Relaxed crystal structures

HgCd3O4 (Cmmm), relaxed in r2SCAN:
{"group": "Cmmm", "cell": {"a": 9.11, "b": 6.967, "c": 3.41}, "sites": [["Hg", "2a", 0, 0, 0], ["Cd", "2b", 0.5, 0, 0], ["Cd", "4f", 0.25, 0.25, 0.5], ["O", "4g", 0.2381, 0, 0], ["O", "4j", 0, 0.2799, 0.5]]}

HgCd3O4 (I-42m), relaxed in r2SCAN:
{"group": "I-42m", "cell": {"a": 5.107, "c": 10.216}, "sites": [["Hg", "2a", 0, 0, 0], ["Cd", "2b", 0, 0, 0.5], ["Cd", "4d", 0, 0.5, 0.25], ["O", "8i", 0.2565, 0.2565, 0.1281]]}

HgCd3O4 (I-42m), relaxed in r2SCANh:
{"group": "I-42m", "cell": {"a": 5.092, "c": 10.18}, "sites": [["Hg", "2a", 0, 0, 0], ["Cd", "2b", 0, 0, 0.5], ["Cd", "4d", 0, 0.5, 0.25], ["O", "8i", 0.2562, 0.2562, 0.1279]]}

HgCd2ZnO4 (Pmn21), relaxed in r2SCAN:
{"group": "Pmn2_1", "cell": {"a": 7.182, "b": 6.075, "c": 5.617}, "sites": [["Hg", "2a", 0, 0.8286, 0], ["Zn", "2a", 0, 0.1716, 0.5102], ["Cd", "4b", 0.2516, 0.3251, 0.0072], ["O", "2a", 0, 0.8629, 0.4104], ["O", "2a", 0, 0.1811, 0.8592], ["O", "4b", 0.225, 0.3264, 0.401]]}

HgCd2BeO4 (Pmn21), relaxed in r2SCAN:
{"group": "Pmn2_1", "cell": {"a": 6.791, "b": 5.775, "c": 5.474}, "sites": [["Hg", "2a", 0, 0.8326, 0], ["Be", "2a", 0, 0.1786, 0.5101], ["Cd", "4b", 0.2527, 0.3171, 0.0082], ["O", "2a", 0, 0.9079, 0.4132], ["O", "2a", 0, 0.1875, 0.8087], ["O", "4b", 0.2004, 0.3169, 0.4072]]}

HgCd2ZnO4 (I-4), relaxed in r2SCAN:
{"group": "I-4", "cell": {"a": 4.952, "c": 10.006}, "sites": [["Cd", "2a", 0, 0, 0], ["Zn", "2b", 0, 0, 0.5], ["Cd", "2c", 0, 0.5, 0.25], ["Hg", "2d", 0, 0.5, 0.75], ["O", "8g", 0.2633, 0.2766, 0.1128]]}

HgCd2ZnO4 (P3m1), relaxed in r2SCAN:
{"group": "P3m1", "cell": {"a": 3.36, "c": 11.739}, "sites": [["Hg", "1a", 0, 0, 0], ["O", "1a", 0, 0, 0.1661], ["Cd", "1b", "1/3", "2/3", 0.2768], ["O", "1c", "2/3", "1/3", 0.3821], ["Cd", "1a", 0, 0, 0.5074], ["O", "1b", "1/3", "2/3", 0.6025], ["Zn", "1b", "1/3", "2/3", 0.7581], ["O", "1a", 0, 0, 0.8261]]}

HgCd2ZnO4 (P1), relaxed in r2SCAN:
{"group": "P1", "cell": {"a": 3.249, "b": 3.294, "c": 22.737, "alpha": 90.22, "beta": 92.91, "gamma": 118.28}, "sites": [["Hg", "1a", 0, 0, 0], ["Hg", "1a", 0.4263, 0.5326, 0.5021], ["Cd", "1a", 0.0928, 0.3898, 0.6384], ["Cd", "1a", 0.2066, 0.2358, 0.2601], ["Cd", "1a", 0.4847, 0.8819, 0.1393], ["Cd", "1a", 0.8164, 0.75, 0.7593], ["Zn", "1a", 0.0289, 0.7994, 0.3748], ["Zn", "1a", 0.533, 0.1327, 0.8711], ["O", "1a", 0.0657, 0.3234, 0.4239], ["O", "1a", 0.1225, 0.2072, 0.0842], ["O", "1a", 0.1787, 0.4229, 0.8203], ["O", "1a", 0.4541, 0.0711, 0.6989], ["O", "1a", 0.546, 0.8657, 0.321], ["O", "1a", 0.7429, 0.7207, 0.5826], ["O", "1a", 0.8497, 0.5675, 0.1999], ["O", "1a", 0.8843, 0.812, 0.9148]]}

HgCd2ZnO4 (Pc), relaxed in r2SCAN:
{"group": "Pn", "cell": {"a": 7.038, "b": 6.188, "c": 5.634, "beta": 90.05}, "sites": [["Cd", "2a", 0, 0.8442, 0.005], ["Zn", "2a", 0.0023, 0.1702, 0.5081], ["Hg", "2a", 0.2555, 0.3349, 0.0039], ["Cd", "2a", 0.7491, 0.3322, 0.0066], ["O", "2a", 0.008, 0.8698, 0.3965], ["O", "2a", 0.996, 0.1698, 0.856], ["O", "2a", 0.2344, 0.3252, 0.4129], ["O", "2a", 0.7679, 0.3133, 0.399]]}
